Relaxed structures: F-43m CuBr(110) on Fm-3m Ar(100)

6 cells of CuBr(110) on 10 of Ar(100), with [1-10] along [01-2]; the film is strained by +2.9% and −3.0% in the plane and −0.4% along its normal. The learned potential PET-MAD placed the film on the substrate, for up to three pairs of terminations. DFT then relaxed up to 6 Å on each side of the interface, with the rest of the substrate held and the rest of the film rigid, and the same atoms of each slab alone.

The interface (70 Ar, 72 Br and 72 Cu atoms), relaxed in r2SCAN+rVV10:
214
Lattice="3.6603 10.981 0 -10.981 3.6603 0 0 0 56" pbc="T T F"
Ar -7.377 3.652 7.192
Ar -3.716 3.652 7.192
Ar -0.056 3.652 7.192
Ar -7.377 7.312 7.192
Ar -3.716 7.312 7.192
Ar -0.056 7.312 7.192
Ar -7.377 10.973 7.192
Ar -3.716 10.973 7.192
Ar -0.056 10.973 7.192
Ar 3.604 10.973 7.192
Ar -1.859 1.823 9.931
Ar -9.18 5.484 9.931
Ar -5.52 5.484 9.931
Ar -1.859 5.484 9.931
Ar 1.801 5.484 9.931
Ar -5.52 9.144 9.931
Ar -1.859 9.144 9.931
Ar 1.801 9.144 9.931
Ar -5.52 12.804 9.931
Ar -1.859 12.804 9.931
Ar 0 0 12.659
Ar -7.321 3.66 12.659
Ar -3.66 3.66 12.659
Ar 0 3.66 12.659
Ar -7.321 7.321 12.659
Ar -3.66 7.321 12.659
Ar 0 7.321 12.659
Ar -7.321 10.981 12.659
Ar -3.66 10.981 12.659
Ar 0 10.981 12.659
Ar -5.49 1.83 15.247
Ar -1.83 1.83 15.247
Ar -9.151 5.49 15.247
Ar -5.491 5.49 15.247
Ar -1.83 5.49 15.247
Ar 1.83 5.49 15.247
Ar -5.491 9.151 15.247
Ar -1.83 9.151 15.247
Ar 1.83 9.151 15.247
Ar -5.491 12.811 15.247
Ar 0 0 17.836
Ar -7.321 3.66 17.836
Ar -3.66 3.66 17.836
Ar 0 3.66 17.836
Ar -7.321 7.321 17.836
Ar -3.66 7.321 17.836
Ar 0 7.321 17.836
Ar -7.321 10.981 17.836
Ar -3.66 10.981 17.836
Ar 0 10.981 17.836
Ar -5.587 5.637 20.401
Ar -1.774 9.067 20.418
Ar -1.898 12.795 20.384
Ar -1.927 2.022 20.614
Ar -1.093 5.509 20.892
Ar -5.441 13.585 20.897
Ar -9.075 6.607 20.985
Ar -5.557 9.868 20.96
Ar 1.797 9.498 21.298
Ar -8.86 9.817 22.679
Ar -4.245 3.798 23.041
Ar -3.71 7.382 23.038
Ar -2.617 10.93 23.292
Ar 0.146 0.927 23.368
Ar -7.659 3.33 24.383
Ar -1.118 5.045 24.516
Ar -0.055 8.676 24.502
Ar -7.067 7.137 24.642
Ar -5.913 10.95 24.66
Ar -2.894 1.244 24.997
Br 0.706 2.563 26.738
Br -4.765 4.416 26.724
Br 1.922 6.227 26.731
Br -3.552 8.07 26.713
Br 3.154 9.892 26.732
Br -2.41 11.747 26.788
Cu -0.542 0.947 28.044
Cu 0.686 4.604 28.04
Cu -4.803 6.46 28.029
Cu 1.905 8.273 28.029
Cu -6.01 2.825 28.052
Cu -3.614 10.081 28.053
Cu -3.749 4.091 28.812
Cu -9.24 5.897 28.815
Cu -2.544 7.739 28.805
Cu -8.031 9.556 28.81
Cu -1.278 11.393 28.81
Cu -6.801 13.218 28.813
Br -2.709 1.696 28.894
Br -8.204 3.522 28.896
Br -1.489 5.355 28.886
Br -6.979 7.176 28.884
Br -0.27 9.01 28.88
Br -5.777 10.832 28.906
Cu -1.117 1.14 30.567
Cu -6.61 2.974 30.57
Cu 0.099 4.801 30.561
Cu -5.384 6.634 30.557
Cu 1.32 8.461 30.556
Cu -4.17 10.295 30.573
Br -4.622 4.347 31.021
Br -10.114 6.178 31.022
Br -3.4 8.007 31.018
Br -8.897 9.836 31.021
Br -2.182 11.667 31.017
Br -7.676 13.495 31.021
Br -2.311 1.54 32.836
Br -7.802 3.37 32.836
Cu -3.11 3.839 32.832
Br -1.091 5.2 32.836
Cu -8.601 5.669 32.832
Br -6.582 7.03 32.836
Cu -1.89 7.499 32.832
Br 0.129 8.861 32.836
Cu -7.381 9.329 32.832
Br -5.361 10.691 32.836
Cu -0.67 11.16 32.832
Cu -6.161 12.99 32.832
Cu -0.975 1.094 34.813
Cu -6.465 2.924 34.813
Br -4.446 4.285 34.816
Cu 0.245 4.754 34.813
Br -9.937 6.115 34.816
Cu -5.245 6.584 34.813
Br -3.226 7.945 34.816
Cu 1.465 8.415 34.813
Br -8.717 9.776 34.816
Cu -4.025 10.245 34.813
Br -2.006 11.606 34.816
Br -7.497 13.436 34.816
Br -2.311 1.54 36.797
Br -7.802 3.37 36.797
Cu -3.11 3.839 36.793
Br -1.091 5.2 36.797
Cu -8.601 5.669 36.793
Br -6.582 7.03 36.797
Cu -1.89 7.499 36.793
Br 0.129 8.861 36.797
Cu -7.381 9.329 36.793
Br -5.361 10.691 36.797
Cu -0.67 11.16 36.793
Cu -6.161 12.99 36.793
Cu -0.975 1.094 38.774
Cu -6.465 2.924 38.774
Br -4.446 4.285 38.777
Cu 0.245 4.754 38.774
Br -9.937 6.115 38.777
Cu -5.245 6.584 38.774
Br -3.226 7.945 38.777
Cu 1.465 8.415 38.774
Br -8.717 9.776 38.777
Cu -4.025 10.245 38.774
Br -2.006 11.606 38.777
Br -7.497 13.436 38.777
Br -2.311 1.54 40.758
Br -7.802 3.37 40.758
Cu -3.11 3.839 40.754
Br -1.091 5.2 40.758
Cu -8.601 5.669 40.754
Br -6.582 7.03 40.758
Cu -1.89 7.499 40.754
Br 0.129 8.861 40.758
Cu -7.381 9.329 40.754
Br -5.361 10.691 40.758
Cu -0.67 11.16 40.754
Cu -6.161 12.99 40.754
Cu -0.975 1.094 42.734
Cu -6.465 2.924 42.734
Br -4.446 4.285 42.738
Cu 0.245 4.754 42.734
Br -9.937 6.115 42.738
Cu -5.245 6.584 42.734
Br -3.226 7.945 42.738
Cu 1.465 8.415 42.734
Br -8.717 9.776 42.738
Cu -4.025 10.245 42.734
Br -2.006 11.606 42.738
Br -7.497 13.436 42.738
Br -2.475 1.603 44.56
Br -7.965 3.433 44.56
Br -1.255 5.263 44.56
Br -6.745 7.093 44.56
Br -0.035 8.924 44.56
Br -5.525 10.754 44.56
Cu -3.238 3.888 44.972
Cu -8.728 5.718 44.972
Cu -2.017 7.548 44.972
Cu -7.508 9.378 44.972
Cu -0.797 11.208 44.972
Cu -6.288 13.039 44.972
Br 0.671 2.608 46.655
Br -4.819 4.438 46.655
Br 1.891 6.269 46.655
Br -3.599 8.099 46.655
Br 3.111 9.929 46.655
Br -2.379 11.759 46.655
Cu -1.536 1.314 46.751
Cu -7.026 3.144 46.751
Cu -0.315 4.974 46.751
Cu -5.806 6.804 46.751
Cu 0.905 8.635 46.751
Cu -4.586 10.465 46.751
Cu -2.641 3.697 47.504
Cu -8.131 5.527 47.504
Cu -1.421 7.357 47.504
Cu -6.911 9.188 47.504
Cu -0.201 11.018 47.504
Cu -5.691 12.848 47.504
Br -2.635 1.663 48.803
Br -8.126 3.493 48.803
Br -1.415 5.323 48.803
Br -6.906 7.153 48.803
Br -0.195 8.983 48.803
Br -5.686 10.814 48.803

The strained slab of F-43m CuBr(110) alone (72 Br and 72 Cu atoms), relaxed in r2SCAN+rVV10:
144
Lattice="3.6603 10.981 0 -10.981 3.6603 0 0 0 35.84" pbc="T T F"
Br 0.696 2.579 6.898
Br -4.794 4.407 6.898
Br 1.914 6.24 6.9
Br -3.577 8.069 6.9
Br 3.133 9.901 6.9
Br -2.356 11.73 6.899
Cu -0.543 0.959 8.195
Cu -6.034 2.787 8.193
Cu 0.675 4.616 8.194
Cu -4.816 6.445 8.194
Cu 1.9 8.276 8.197
Cu -3.591 10.107 8.197
Cu -3.716 4.064 8.959
Cu -9.204 5.898 8.958
Cu -2.488 7.726 8.957
Cu -7.98 9.56 8.957
Cu -1.271 11.387 8.957
Cu -6.759 13.217 8.956
Br -2.716 1.697 9.056
Br -8.206 3.528 9.056
Br -1.496 5.357 9.056
Br -6.987 7.188 9.057
Br -0.275 9.018 9.056
Br -5.765 10.848 9.056
Cu -1.125 1.141 10.728
Cu -6.615 2.97 10.727
Cu 0.096 4.801 10.726
Cu -5.395 6.631 10.727
Cu 1.316 8.462 10.727
Cu -4.175 10.291 10.729
Br -4.639 4.348 11.154
Br -10.129 6.179 11.154
Br -3.417 8.008 11.153
Br -8.908 9.839 11.153
Br -2.197 11.669 11.153
Br -7.687 13.5 11.153
Br -2.333 1.539 12.975
Br -7.824 3.369 12.975
Cu -3.132 3.839 12.971
Br -1.113 5.2 12.975
Cu -8.623 5.669 12.971
Br -6.604 7.03 12.975
Cu -1.912 7.499 12.971
Br 0.107 8.86 12.975
Cu -7.403 9.329 12.971
Br -5.383 10.69 12.975
Cu -0.692 11.159 12.971
Cu -6.183 12.989 12.971
Cu -0.997 1.093 14.952
Cu -6.488 2.924 14.952
Br -4.468 4.285 14.955
Cu 0.223 4.754 14.952
Br -9.959 6.115 14.955
Cu -5.268 6.584 14.952
Br -3.248 7.945 14.955
Cu 1.443 8.414 14.952
Br -8.739 9.775 14.955
Cu -4.047 10.244 14.952
Br -2.028 11.605 14.955
Br -7.519 13.435 14.955
Br -2.333 1.539 16.936
Br -7.824 3.369 16.936
Cu -3.132 3.839 16.932
Br -1.113 5.2 16.936
Cu -8.623 5.669 16.932
Br -6.604 7.03 16.936
Cu -1.912 7.499 16.932
Br 0.107 8.86 16.936
Cu -7.403 9.329 16.932
Br -5.383 10.69 16.936
Cu -0.692 11.159 16.932
Cu -6.183 12.989 16.932
Cu -0.997 1.093 18.913
Cu -6.488 2.924 18.913
Br -4.468 4.285 18.916
Cu 0.223 4.754 18.913
Br -9.959 6.115 18.916
Cu -5.268 6.584 18.913
Br -3.248 7.945 18.916
Cu 1.443 8.414 18.913
Br -8.739 9.775 18.916
Cu -4.047 10.244 18.913
Br -2.028 11.605 18.916
Br -7.519 13.435 18.916
Br -2.333 1.539 20.896
Br -7.824 3.369 20.896
Cu -3.132 3.839 20.893
Br -1.113 5.2 20.896
Cu -8.623 5.669 20.893
Br -6.604 7.03 20.896
Cu -1.912 7.499 20.893
Br 0.107 8.86 20.896
Cu -7.403 9.329 20.893
Br -5.383 10.69 20.896
Cu -0.692 11.159 20.893
Cu -6.183 12.989 20.893
Cu -0.997 1.093 22.873
Cu -6.488 2.924 22.873
Br -4.468 4.285 22.877
Cu 0.223 4.754 22.873
Br -9.959 6.115 22.877
Cu -5.268 6.584 22.873
Br -3.248 7.945 22.877
Cu 1.443 8.414 22.873
Br -8.739 9.775 22.877
Cu -4.047 10.244 22.873
Br -2.028 11.605 22.877
Br -7.519 13.435 22.877
Br -2.497 1.602 24.699
Br -7.987 3.433 24.699
Br -1.277 5.263 24.699
Br -6.767 7.093 24.699
Br -0.057 8.923 24.699
Br -5.547 10.753 24.699
Cu -3.26 3.887 25.111
Cu -8.75 5.717 25.111
Cu -2.04 7.548 25.111
Cu -7.53 9.378 25.111
Cu -0.819 11.208 25.111
Cu -6.31 13.038 25.111
Br 0.649 2.608 26.794
Br -4.842 4.438 26.794
Br 1.869 6.268 26.794
Br -3.622 8.098 26.794
Br 3.089 9.928 26.794
Br -2.401 11.758 26.794
Cu -1.558 1.313 26.89
Cu -7.048 3.144 26.89
Cu -0.338 4.974 26.89
Cu -5.828 6.804 26.89
Cu 0.883 8.634 26.89
Cu -4.608 10.464 26.89
Cu -2.663 3.696 27.643
Cu -8.153 5.527 27.643
Cu -1.443 7.357 27.643
Cu -6.933 9.187 27.643
Cu -0.223 11.017 27.643
Cu -5.713 12.847 27.643
Br -2.657 1.662 28.942
Br -8.148 3.493 28.942
Br -1.437 5.323 28.942
Br -6.928 7.153 28.942
Br -0.217 8.983 28.942
Br -5.708 10.813 28.942
